Relaxed point defects in HfNiAs (P63/mmc)

Each is one defect in a periodic cell, named by the atoms that it adds and removes. Nearby atoms may have rearranged, and its site needn't be the most stable one. Unless it was free, the lattice is the bulk crystal's, which may come from another functional.

One interstitial He atom (As12HeHf12Ni12), relaxed in r2SCAN with the lattice free:
37
Lattice="-6.0572 -3.4971 0 6.0572 -3.4971 0 0 0 13.7914" pbc="T T T"
Ni 0 -4.654 0.779
Ni -2.027 -1.17 0.779
Ni 2.027 -1.17 0.779
Hf -4.048 -2.337 1.911
Hf 0 -2.32 1.911
Hf 4.048 -2.337 1.911
As 0 -4.627 3.412
As -2.05 -1.184 3.412
As 2.05 -1.184 3.412
He 0 0 4.297
Hf 0 -2.364 4.975
Hf -4.01 -2.315 4.975
Hf 4.01 -2.315 4.975
Ni 0 -4.694 6.107
Ni -1.992 -1.15 6.107
Ni 1.992 -1.15 6.107
As -2.019 -3.497 6.892
As 2.019 -3.497 6.892
As 0 0 6.996
Ni 0 -2.366 7.691
Ni -4.008 -2.314 7.691
Ni 4.008 -2.314 7.691
Hf 0 -4.678 8.829
Hf -2.006 -1.158 8.829
Hf 2.006 -1.158 8.829
As -4.031 -2.327 10.345
As 0 -2.34 10.345
As 4.031 -2.327 10.345
Hf 0 -4.664 11.862
Hf -2.018 -1.165 11.862
Hf 2.018 -1.165 11.862
Ni -4.041 -2.333 12.993
Ni 0 -2.328 12.993
Ni 4.041 -2.333 12.993
As -2.019 -3.497 13.778
As 2.019 -3.497 13.778
As 0 0 13.785
